Relaxed point defects in Zn2Ti3O8 (P4332)

Each is one defect in a periodic cell, named by the atoms that it adds and removes. Nearby atoms may have rearranged, and its site needn't be the most stable one. Unless it was free, the lattice is the bulk crystal's, which may come from another functional.

Al in place of one Ti atom (AlO64Ti23Zn16, charge +1), loosely relaxed in r2SCAN:
104
Lattice="8.3751 8.3751 0 8.3751 0 -8.3751 0 8.3751 -8.3751" pbc="T T T"
Zn 14.609 14.709 -14.707
Zn 10.544 10.549 -14.632
Ti 7.379 9.416 -13.736
O 13.467 13.469 -13.74
Ti 13.707 11.624 -13.638
O 7.227 7.463 -13.479
O 9.277 9.567 -13.506
O 11.661 11.651 -13.463
Ti 11.509 13.699 -13.496
Zn 8.43 12.516 -12.475
O 7.45 9.288 -11.726
O 13.496 11.4 -11.661
O 11.414 13.472 -11.655
Ti 7.339 7.247 -11.611
Ti 9.488 9.43 -11.634
O 11.352 9.563 -11.613
O 7.483 5.402 -11.381
O 5.382 7.453 -11.379
Ti 11.67 11.513 -11.401
O 9.281 7.586 -11.297
O 9.579 11.405 -11.318
Zn 6.285 10.326 -10.564
Zn 14.724 10.404 -10.522
Zn 10.378 6.242 -10.437
Zn 10.395 14.586 -10.426
O 7.471 3.285 -9.559
O 7.168 7.194 -9.562
O 11.418 11.619 -9.563
Ti 5.105 7.31 -9.531
Ti 13.426 7.353 -9.531
O 8.922 9.798 -9.522
Ti 7.225 5.133 -9.429
O 7.844 10.891 -9.443
Al 9.607 11.597 -9.367
Ti 7.278 13.82 -9.37
Ti 9.431 3.056 -9.335
O 9.283 5.098 -9.285
O 5.376 5.359 -9.314
O 3.261 7.18 -9.291
O 11.626 7.226 -9.295
O 5.3 9.269 -9.28
O 13.698 9.285 -9.299
O 9.236 13.394 -9.332
Zn 8.263 8.281 -8.374
Zn 0.027 8.393 -8.37
Zn 4.138 4.239 -8.311
Zn 12.518 4.263 -8.326
O 9.533 3.281 -7.48
O 7.473 5.359 -7.476
O 1.186 7.149 -7.468
O 9.565 7.205 -7.458
O 5.075 7.455 -7.476
O 13.462 7.464 -7.484
O 9.622 11.68 -7.533
O 7.484 13.707 -7.458
Ti 5.208 9.505 -7.432
Ti 13.59 9.538 -7.447
Ti 3.016 7.411 -7.327
Ti 11.409 7.432 -7.289
O 7.174 0.941 -7.208
O 5.127 3.003 -7.181
Ti 9.318 5.227 -7.229
O 3.013 5.374 -7.167
O 11.37 5.381 -7.189
O 3.26 9.265 -7.206
O 7.154 9.285 -7.162
O 11.649 9.282 -7.214
O 5.115 11.368 -7.208
Ti 9.357 13.511 -7.183
Zn 6.209 6.323 -6.366
Zn 10.516 10.555 -6.253
O 5.374 1.184 -5.382
O 1.194 5.098 -5.351
O 9.554 5.107 -5.374
O 3.247 7.194 -5.355
O 11.625 7.185 -5.364
O 5.364 9.569 -5.367
O 5.11 5.102 -5.328
Ti 7.434 9.462 -5.342
Ti 5.345 3.256 -5.227
O 7.188 3.012 -5.106
O 3.3 3.283 -5.079
Ti 3.161 5.351 -5.112
O 7.222 7.445 -5.131
O 9.283 9.556 -5.104
O 7.19 11.39 -5.133
Zn 4.244 0.05 -4.242
Zn 4.233 8.442 -4.232
Zn 0.05 4.125 -4.116
O 3.009 1.181 -3.256
O 5.113 3.03 -3.251
O 3.025 5.108 -3.267
Ti 7.323 7.238 -3.332
O 7.459 9.258 -3.293
Ti 9.545 9.311 -3.151
O 1.2 2.995 -3.007
Ti 3.248 3.147 -3.035
O 5.387 7.443 -2.996
O 9.273 7.461 -3.038
O 7.438 5.376 -2.942
O 0.945 1.199 -1.199
O 3.012 3.274 -1.188
O 7.222 7.253 -1.144
O 5.424 5.378 -0.922

Al in place of one Ti atom (AlO64Ti23Zn16, charge +3, atomic moments summing to 1.7 μB), loosely relaxed in r2SCAN:
104
Lattice="8.3751 8.3751 0 8.3751 0 -8.3751 0 8.3751 -8.3751" pbc="T T T"
Zn 10.513 10.517 -14.705
Zn 14.587 14.716 -14.68
Ti 7.357 9.423 -13.762
O 13.445 13.475 -13.694
O 9.282 9.52 -13.565
Ti 13.769 11.639 -13.648
O 7.211 7.493 -13.458
O 11.634 11.623 -13.497
Ti 11.498 13.767 -13.48
Zn 8.423 12.489 -12.473
O 11.384 9.535 -11.792
Ti 9.54 9.303 -11.746
Ti 7.332 7.273 -11.601
O 7.54 9.326 -11.623
Ti 11.626 11.442 -11.65
O 13.441 11.395 -11.637
O 11.363 13.362 -11.61
O 7.483 5.422 -11.387
O 5.386 7.478 -11.391
O 9.317 7.527 -11.353
O 9.522 11.342 -11.249
Zn 6.329 10.425 -10.52
Zn 14.706 10.413 -10.516
Zn 10.417 6.237 -10.394
Zn 10.415 14.599 -10.417
O 7.448 3.301 -9.555
O 7.18 7.229 -9.581
Ti 13.486 7.349 -9.551
Ti 5.107 7.357 -9.555
Ti 7.259 5.139 -9.465
O 7.441 11.641 -9.486
O 5.382 5.389 -9.362
O 10.078 9.841 -9.449
O 11.056 10.784 -9.423
Al 9.211 11.627 -9.421
Ti 7.129 13.514 -9.424
Ti 9.41 3.046 -9.34
O 9.275 5.108 -9.272
O 3.276 7.218 -9.294
O 11.648 7.224 -9.264
O 5.336 9.301 -9.287
O 13.694 9.292 -9.289
O 9.312 13.425 -9.291
Zn 12.473 4.25 -8.308
Zn 8.083 8.006 -8.119
Zn 4.454 4.506 -8.001
O 9.554 11.643 -7.576
O 9.497 3.287 -7.475
O 7.465 5.438 -7.481
O 1.184 7.232 -7.461
O 5.108 7.475 -7.479
O 13.465 7.463 -7.463
O 7.449 13.739 -7.473
O 9.591 7.18 -7.407
Ti 13.577 9.51 -7.44
Ti 5.253 9.556 -7.449
Ti 11.43 7.424 -7.314
Ti 3.06 7.462 -7.341
O 7.175 0.932 -7.207
O 5.117 2.969 -7.182
Ti 9.306 5.203 -7.19
O 2.948 5.348 -7.229
O 3.297 9.291 -7.239
O 7.209 9.374 -7.185
O 5.122 11.405 -7.188
Ti 9.286 13.733 -7.247
O 11.368 5.365 -7.133
O 11.654 9.264 -7.149
Zn 6.222 6.358 -6.284
Zn 10.5 10.546 -6.241
O 5.383 1.191 -5.359
O 1.158 5.11 -5.418
O 5.063 5.08 -5.432
O 3.252 7.165 -5.412
O 5.389 9.591 -5.383
O 9.55 5.095 -5.343
O 11.618 7.196 -5.322
Ti 7.439 9.438 -5.292
Ti 5.334 3.244 -5.19
O 7.182 3.004 -5.11
O 3.262 3.279 -5.094
Ti 3.094 5.311 -5.125
O 7.224 7.487 -5.092
O 9.283 9.571 -5.099
O 7.204 11.412 -5.115
Zn 4.297 8.373 -4.307
Zn 4.227 0.087 -4.228
Zn 0.072 4.155 -4.121
O 5.089 3.04 -3.271
O 2.996 5.113 -3.289
O 7.463 9.289 -3.279
O 2.996 1.201 -3.237
Ti 7.349 7.213 -3.237
Ti 9.532 9.324 -3.135
O 1.184 3.01 -2.996
Ti 3.228 3.15 -3.027
O 7.426 5.363 -2.988
O 5.379 7.439 -3.009
O 9.285 7.469 -3.018
O 0.921 1.2 -1.188
O 2.985 3.272 -1.182
O 7.172 7.171 -1.183
O 5.323 5.367 -0.949
Zn 8.301 8.338 -0.085

Al in place of one Ti atom (AlO64Ti23Zn16, atomic moments summing to 0.9 μB), loosely relaxed in r2SCAN:
104
Lattice="8.3751 8.3751 0 8.3751 0 -8.3751 0 8.3751 -8.3751" pbc="T T T"
Zn 14.618 14.709 -14.71
Zn 10.528 10.527 -14.601
Ti 7.437 9.427 -13.712
O 13.477 13.47 -13.729
Ti 13.704 11.62 -13.602
O 7.216 7.469 -13.459
O 9.278 9.568 -13.465
O 11.656 11.659 -13.465
Ti 11.514 13.712 -13.501
Zn 8.442 12.495 -12.499
O 11.414 13.488 -11.653
Ti 7.34 7.238 -11.608
O 7.466 9.285 -11.64
O 11.379 9.567 -11.636
O 13.466 11.407 -11.641
Ti 9.533 9.356 -11.497
O 7.459 5.386 -11.372
O 5.38 7.447 -11.364
O 9.292 7.496 -11.369
Ti 11.619 11.541 -11.371
O 9.554 11.401 -11.332
Zn 6.347 10.438 -10.507
Zn 14.711 10.416 -10.522
Zn 10.418 6.228 -10.417
Zn 10.404 14.598 -10.403
O 9.298 9.648 -9.561
O 11.351 11.62 -9.554
O 7.467 3.286 -9.539
O 7.202 7.199 -9.549
Ti 5.133 7.332 -9.513
Ti 13.516 7.318 -9.526
O 7.499 11.644 -9.533
Ti 7.233 5.136 -9.418
Al 9.427 11.506 -9.4
Ti 7.236 13.465 -9.426
Ti 9.424 3.031 -9.318
O 9.287 5.097 -9.278
O 5.383 5.37 -9.294
O 3.287 7.208 -9.289
O 11.663 7.207 -9.282
O 5.351 9.291 -9.278
O 13.738 9.281 -9.277
O 9.297 13.432 -9.31
Zn 8.36 8.381 -8.455
Zn 4.114 4.225 -8.337
Zn 12.509 4.243 -8.318
O 9.532 11.653 -7.552
O 9.544 3.28 -7.471
O 7.474 5.351 -7.457
O 1.193 7.178 -7.469
O 9.563 7.203 -7.457
O 5.097 7.469 -7.463
O 13.474 7.468 -7.466
O 7.473 13.73 -7.476
Ti 5.229 9.517 -7.431
Ti 13.607 9.524 -7.428
Ti 3.016 7.423 -7.332
Ti 11.416 7.431 -7.325
Ti 9.324 13.533 -7.256
O 7.198 0.923 -7.182
O 5.119 2.998 -7.195
Ti 9.318 5.238 -7.225
O 3.006 5.367 -7.188
O 11.376 5.378 -7.189
O 3.274 9.274 -7.204
O 7.193 9.298 -7.183
O 11.654 9.28 -7.206
O 5.107 11.369 -7.185
Zn 6.226 6.335 -6.333
Zn 10.488 10.559 -6.291
O 5.379 1.186 -5.373
O 1.183 5.086 -5.391
O 9.561 5.12 -5.374
O 3.251 7.182 -5.367
O 11.641 7.188 -5.37
O 5.374 9.562 -5.37
O 5.095 5.092 -5.35
Ti 7.434 9.421 -5.337
Ti 5.333 3.245 -5.238
O 7.181 3.008 -5.114
O 3.276 3.271 -5.102
Ti 3.129 5.331 -5.139
O 7.208 7.466 -5.09
O 9.285 9.553 -5.108
O 7.181 11.38 -5.11
Zn 4.252 0.054 -4.237
Zn 4.238 8.429 -4.244
Zn 0.052 4.132 -4.129
O 2.999 1.179 -3.258
O 5.088 3.019 -3.277
O 3.016 5.095 -3.287
O 7.469 9.283 -3.28
Ti 7.333 7.215 -3.241
Ti 9.526 9.321 -3.149
O 1.184 2.998 -2.999
Ti 3.242 3.136 -3.043
O 7.435 5.371 -3.014
O 5.368 7.449 -2.998
O 9.285 7.47 -3.027
O 0.924 1.186 -1.184
O 3.004 3.262 -1.191
O 7.191 7.179 -1.191
O 5.381 5.361 -0.934
Zn 8.319 8.305 -0.055

Al in place of one Ti atom (AlO64Ti23Zn16, charge +2, atomic moments summing to 0.9 μB), loosely relaxed in r2SCAN:
104
Lattice="8.3751 8.3751 0 8.3751 0 -8.3751 0 8.3751 -8.3751" pbc="T T T"
Zn 14.598 14.721 -14.706
Zn 10.55 10.557 -14.64
Ti 7.369 9.42 -13.748
O 13.467 13.474 -13.737
Ti 13.713 11.634 -13.644
O 7.224 7.473 -13.475
O 9.288 9.552 -13.523
O 11.666 11.649 -13.46
Ti 11.507 13.704 -13.496
Zn 8.433 12.512 -12.467
O 7.468 9.31 -11.707
Ti 9.513 9.407 -11.681
O 13.507 11.406 -11.665
O 11.407 13.463 -11.652
Ti 7.336 7.239 -11.611
O 11.365 9.566 -11.622
O 7.479 5.402 -11.386
O 5.386 7.469 -11.381
Ti 11.69 11.518 -11.407
O 9.28 7.583 -11.305
O 9.562 11.379 -11.287
Zn 6.243 10.276 -10.587
Zn 14.728 10.401 -10.523
Zn 10.379 6.24 -10.434
Zn 10.39 14.586 -10.428
O 7.472 3.283 -9.562
O 7.164 7.192 -9.567
O 11.442 11.62 -9.561
Ti 5.099 7.301 -9.534
Ti 13.414 7.365 -9.535
O 8.937 9.77 -9.458
Ti 7.226 5.126 -9.429
O 7.901 10.811 -9.392
Al 9.652 11.616 -9.376
Ti 7.266 13.841 -9.378
Ti 9.433 3.056 -9.338
O 9.28 5.1 -9.285
O 5.375 5.362 -9.323
O 3.256 7.18 -9.291
O 11.615 7.235 -9.293
O 5.303 9.268 -9.27
O 13.69 9.294 -9.301
O 9.226 13.39 -9.329
Zn 8.4 0.033 -8.374
Zn 4.155 4.246 -8.308
Zn 12.517 4.27 -8.326
Zn 8.232 8.217 -8.334
O 9.534 3.28 -7.483
O 7.472 5.36 -7.479
O 1.18 7.154 -7.466
O 5.07 7.45 -7.48
O 13.456 7.472 -7.485
Ti 13.581 9.544 -7.454
O 9.612 11.674 -7.543
O 7.472 13.704 -7.453
O 9.566 7.196 -7.438
Ti 5.208 9.51 -7.421
Ti 3.026 7.418 -7.333
Ti 11.408 7.436 -7.283
O 7.172 0.949 -7.211
O 5.133 3.007 -7.175
Ti 9.319 5.219 -7.221
O 2.998 5.36 -7.175
O 11.369 5.381 -7.184
O 3.26 9.265 -7.209
O 7.155 9.291 -7.165
O 11.643 9.291 -7.208
O 5.118 11.372 -7.213
Ti 9.333 13.575 -7.181
Zn 6.207 6.32 -6.367
Zn 10.504 10.557 -6.247
O 5.379 1.188 -5.378
O 1.184 5.103 -5.359
O 9.555 5.095 -5.367
O 3.248 7.191 -5.367
O 11.623 7.186 -5.36
O 5.364 9.572 -5.371
O 5.106 5.106 -5.329
Ti 7.437 9.463 -5.336
Ti 5.35 3.263 -5.228
O 7.194 3.011 -5.104
O 3.295 3.287 -5.088
Ti 3.157 5.347 -5.114
O 7.222 7.446 -5.137
O 9.286 9.557 -5.105
O 7.195 11.39 -5.14
Zn 4.238 0.053 -4.247
Zn 4.243 8.433 -4.242
Zn 0.05 4.123 -4.117
O 3.012 1.186 -3.256
O 5.114 3.032 -3.251
O 3.021 5.11 -3.272
Ti 7.324 7.241 -3.339
O 7.459 9.258 -3.299
Ti 9.55 9.308 -3.145
O 1.201 2.997 -3.01
Ti 3.242 3.151 -3.032
O 5.387 7.446 -2.999
O 9.272 7.46 -3.041
O 7.436 5.373 -2.937
O 0.954 1.199 -1.202
O 3.012 3.279 -1.189
O 7.219 7.267 -1.145
O 5.418 5.391 -0.923

Al in place of one Ti atom (AlO128Ti47Zn32, charge -1), relaxed in r2SCAN:
208
Lattice="8.3751 -8.3751 -8.3751 8.3751 8.3751 -8.3751 8.3751 -8.3751 8.3751" pbc="T T T"
O 15.569 0.931 -15.56
O 13.748 1.189 -13.747
O 15.596 -0.912 -13.465
Zn 16.798 -4.237 -12.51
O 19.773 -3.272 -11.661
O 15.836 0.906 -11.656
Ti 15.715 -1.136 -11.615
O 13.467 3.017 -11.65
O 17.935 -5.369 -11.377
Ti 11.617 -5.231 -11.427
Ti 19.989 -5.233 -11.415
O 15.825 -2.993 -11.377
O 13.745 -0.929 -11.373
Ti 11.622 3.138 -11.418
Zn 10.421 -2.147 -10.419
Zn 18.787 -2.139 -10.419
Zn 10.418 6.232 -10.416
O 17.673 -7.183 -9.557
O 11.382 -5.117 -9.573
O 19.753 -5.114 -9.566
O 15.566 -1.175 -9.551
O 11.379 3.258 -9.567
O 15.837 -5.083 -9.54
Ti 13.514 -1.039 -9.528
Ti 15.602 -3.229 -9.425
O 13.727 -7.463 -9.279
O 22.104 -7.462 -9.276
Ti 9.428 -5.337 -9.322
Ti 17.791 -5.334 -9.319
O 17.659 -3.277 -9.282
O 13.755 -3 -9.303
O 11.661 -1.161 -9.288
O 13.723 0.918 -9.281
Ti 9.422 3.041 -9.322
O 9.284 5.096 -9.284
Zn 12.51 -4.134 -8.324
O 13.471 -9.28 -7.466
O 9.546 -5.099 -7.474
O 17.914 -5.093 -7.472
O 7.474 -3.023 -7.467
O 15.848 -3.023 -7.463
O 13.468 -0.904 -7.469
O 9.54 3.278 -7.473
O 7.473 5.356 -7.461
Ti 13.61 -7.223 -7.434
Ti 21.985 -7.234 -7.422
O 9.564 -1.182 -7.448
Ti 13.61 1.149 -7.432
Ti 11.419 -9.315 -7.335
Ti 19.764 -9.326 -7.333
Ti 11.414 -0.947 -7.328
O 11.65 -7.468 -7.21
O 20.026 -7.472 -7.211
O 15.57 -7.446 -7.188
O 13.492 -5.377 -7.194
O 21.866 -5.38 -7.195
Ti 9.325 -3.142 -7.223
Ti 17.695 -3.128 -7.23
O 11.376 -3.001 -7.195
O 7.196 0.933 -7.185
O 11.648 0.904 -7.213
O 15.561 0.923 -7.185
O 13.487 2.999 -7.191
Ti 9.322 5.239 -7.228
Zn 22.976 -10.409 -6.33
Zn 14.603 -2.036 -6.34
Zn 10.522 -6.227 -6.207
Zn 18.898 -6.23 -6.234
Zn 10.523 2.148 -6.228
O 11.634 -9.563 -5.373
O 19.998 -9.567 -5.368
O 13.747 -7.19 -5.376
O 9.556 -3.258 -5.378
O 13.479 -3.281 -5.355
O 17.931 -3.253 -5.38
O 11.633 -1.188 -5.375
O 5.376 1.188 -5.377
O 13.747 1.187 -5.373
O 9.559 5.119 -5.379
Ti 7.456 -7.323 -5.33
Ti 15.8 -7.321 -5.34
Ti 7.43 1.047 -5.334
Ti 5.342 -5.14 -5.235
Ti 13.7 -5.13 -5.224
Ti 5.33 3.247 -5.242
Ti 11.519 -11.41 -5.135
Ti 19.88 -11.416 -5.145
O 15.584 -9.282 -5.093
O 9.274 -7.183 -5.082
O 17.651 -7.207 -5.1
O 7.185 -5.36 -5.118
O 15.557 -5.369 -5.118
O 11.658 -5.083 -5.095
O 20.027 -5.096 -5.095
Ti 11.517 -3.043 -5.123
O 7.21 -0.906 -5.094
O 15.588 -0.912 -5.091
O 9.281 1.167 -5.099
O 7.183 3.008 -5.12
O 11.654 3.283 -5.095
Zn 12.601 -8.307 -4.237
Zn 20.995 -8.326 -4.248
Zn 12.614 0.051 -4.24
Zn 8.444 -4.255 -4.114
Zn 16.801 -4.24 -4.138
O 19.769 -11.654 -3.288
O 15.841 -7.467 -3.28
O 11.372 -7.179 -3.256
O 19.746 -7.196 -3.261
O 13.468 -5.344 -3.275
O 11.41 -3.262 -3.286
O 19.772 -3.277 -3.286
O 7.469 0.914 -3.281
O 11.37 1.185 -3.258
O 5.09 3.021 -3.281
O 13.465 3.026 -3.275
Ti 15.7 -9.521 -3.247
Ti 7.327 -1.158 -3.238
Ti 15.702 -1.146 -3.241
Ti 17.897 -7.429 -3.144
Ti 9.519 0.942 -3.139
O 15.821 -11.371 -3.01
O 9.28 -9.265 -3
O 13.741 -9.301 -3
O 17.66 -9.278 -3.025
Ti 9.519 -7.396 -3.046
O 17.935 -5.373 -3.003
O 9.551 -5.345 -2.953
Ti 11.61 -5.235 -2.993
O 7.434 -2.995 -3.02
O 15.822 -2.995 -3.005
O 5.364 -0.926 -3
O 9.289 -0.903 -3.023
O 13.748 -0.926 -2.995
Zn 14.705 -6.329 -2.151
Zn 6.364 -6.316 -2.129
Zn 6.334 2.043 -2.146
Zn 14.709 2.039 -2.147
Zn 10.4 -2.167 -2.027
O 17.681 -15.559 -1.188
O 15.842 -13.465 -1.168
O 15.565 -9.561 -1.189
O 17.679 -7.184 -1.184
O 9.322 -7.111 -1.185
O 7.493 -5.095 -1.161
O 11.351 -5.12 -1.187
O 15.84 -5.089 -1.165
O 7.186 -1.186 -1.198
O 15.567 -1.186 -1.186
Ti 5.144 -1.057 -1.151
Ti 13.509 -9.421 -1.149
Ti 13.502 -1.046 -1.142
Ti 15.605 -11.617 -1.049
Al 9.422 -5.267 -1.014
Ti 7.235 -3.288 -1.046
Ti 15.597 -3.239 -1.044
O 17.659 -11.655 -0.912
O 13.755 -11.382 -0.932
O 11.662 -9.54 -0.912
O 13.732 -7.466 -0.905
O 9.292 -3.328 -0.936
O 5.376 -3.006 -0.937
O 13.753 -3.007 -0.924
O 3.286 -1.164 -0.912
O 11.659 -1.163 -0.921
Zn 8.358 -8.358 -0.089
Zn 16.695 -8.428 -0.055
Zn 8.322 -0.074 -0.054
Zn 16.695 -0.047 -0.052
Zn 12.48 -4.152 0.034
Zn 4.139 -4.13 0.048
Zn 12.509 -12.509 0.055
O 9.523 -5.096 0.83
O 9.563 -9.547 0.919
O 13.472 -9.284 0.907
Ti 13.61 -7.225 0.945
O 7.471 -3.024 0.898
O 1.193 -1.18 0.926
O 9.57 -1.199 0.903
O 13.47 -0.909 0.905
Ti 11.41 -9.313 1.047
Ti 9.325 -3.234 1.115
O 11.375 -11.373 1.184
O 11.659 -7.472 1.172
O 13.496 -5.376 1.175
O 3.003 -3.001 1.185
O 11.384 -3 1.187
Zn 14.606 -10.417 2.044
Zn 6.243 -2.044 2.027
Zn 10.486 -6.191 2.076
O 13.471 -11.661 3.019
O 11.63 -9.565 3.007
Ti 7.434 -7.328 3.032
O 5.102 -3.281 3.019
O 9.564 -3.281 2.983
O 13.474 -3.283 3.023
Ti 5.335 -5.133 3.139
Ti 11.517 -11.415 3.24
O 9.281 -7.199 3.266
O 7.182 -5.369 3.258
O 11.653 -5.104 3.27
Zn 12.616 -8.316 4.129
Zn 8.432 -4.238 4.233
O 7.469 -7.465 5.092
O 11.371 -7.193 5.118
Ti 9.524 -7.426 5.222
O 9.288 -9.276 5.347
O 9.56 -5.374 5.371

V in place of one Ti atom (O64Ti23VZn16, charge -1, atomic moments summing to 1.9 μB), loosely relaxed in r2SCAN:
104
Lattice="8.3751 8.3751 0 8.3751 0 -8.3751 0 8.3751 -8.3751" pbc="T T T"
Zn 14.608 14.707 -14.715
Zn 10.519 10.517 -14.592
Ti 7.463 9.421 -13.705
O 13.478 13.466 -13.731
Ti 13.703 11.617 -13.599
O 7.207 7.455 -13.467
O 9.275 9.542 -13.479
O 11.661 11.658 -13.481
Ti 11.519 13.702 -13.509
Zn 8.427 12.505 -12.519
O 7.455 9.266 -11.661
O 13.462 11.399 -11.654
O 11.401 13.486 -11.669
Ti 7.337 7.223 -11.623
O 11.372 9.559 -11.626
O 7.44 5.368 -11.377
O 5.367 7.443 -11.367
O 9.275 7.452 -11.407
Ti 9.514 9.327 -11.413
O 9.555 11.376 -11.404
Ti 11.597 11.506 -11.386
Zn 6.331 10.403 -10.528
Zn 14.702 10.418 -10.524
Zn 10.413 6.228 -10.421
Zn 10.433 14.618 -10.425
O 7.187 7.181 -9.557
O 9.31 9.515 -9.574
O 7.428 11.663 -9.574
O 11.399 11.651 -9.578
O 7.467 3.28 -9.54
Ti 5.138 7.328 -9.516
Ti 13.515 7.311 -9.525
Ti 7.224 5.131 -9.423
V 9.385 11.495 -9.359
Ti 7.263 13.5 -9.416
Ti 9.424 3.033 -9.319
O 9.283 5.09 -9.286
O 5.378 5.366 -9.296
O 3.287 7.219 -9.279
O 11.662 7.198 -9.287
O 5.346 9.284 -9.278
O 13.733 9.282 -9.278
O 9.285 13.556 -9.262
Zn 8.328 8.338 -8.433
Zn 4.12 4.238 -8.32
Zn 12.526 4.242 -8.33
O 9.544 3.273 -7.476
O 7.476 5.348 -7.463
O 5.103 7.469 -7.463
O 13.473 7.463 -7.469
O 7.473 13.721 -7.461
O 1.196 7.214 -7.419
O 9.566 7.186 -7.446
Ti 5.23 9.521 -7.428
Ti 13.62 9.516 -7.431
O 9.541 11.68 -7.443
Ti 3.021 7.431 -7.324
Ti 11.416 7.429 -7.335
O 7.194 0.923 -7.185
O 5.115 2.992 -7.198
Ti 9.327 5.234 -7.232
O 3.009 5.382 -7.178
O 11.38 5.369 -7.199
O 3.282 9.282 -7.204
O 7.189 9.301 -7.179
O 11.657 9.271 -7.207
O 5.116 11.369 -7.191
Ti 9.328 13.56 -7.228
Zn 6.228 6.332 -6.333
Zn 10.515 10.527 -6.256
O 5.37 1.184 -5.379
O 1.194 5.13 -5.358
O 5.104 5.083 -5.354
O 9.558 5.116 -5.386
O 3.271 7.183 -5.363
O 11.638 7.18 -5.377
O 5.374 9.562 -5.371
Ti 7.429 9.426 -5.336
Ti 5.332 3.23 -5.242
O 7.18 3.003 -5.122
O 3.278 3.276 -5.095
Ti 3.138 5.338 -5.13
O 7.208 7.468 -5.091
O 9.28 9.542 -5.101
O 7.182 11.38 -5.109
Zn 4.249 0.05 -4.248
Zn 4.231 8.441 -4.234
Zn 0.058 4.135 -4.136
O 2.997 1.178 -3.263
O 5.087 3.012 -3.283
O 3.034 5.094 -3.277
O 7.468 9.287 -3.281
Ti 7.328 7.226 -3.239
Ti 9.522 9.321 -3.149
O 1.189 2.999 -3.001
Ti 3.245 3.14 -3.045
O 7.459 5.386 -3.014
O 5.369 7.444 -3.001
O 9.29 7.476 -3.033
O 0.929 1.187 -1.185
O 3.007 3.258 -1.193
O 7.186 7.203 -1.196
O 5.389 5.379 -0.928
Zn 8.326 8.31 -0.049
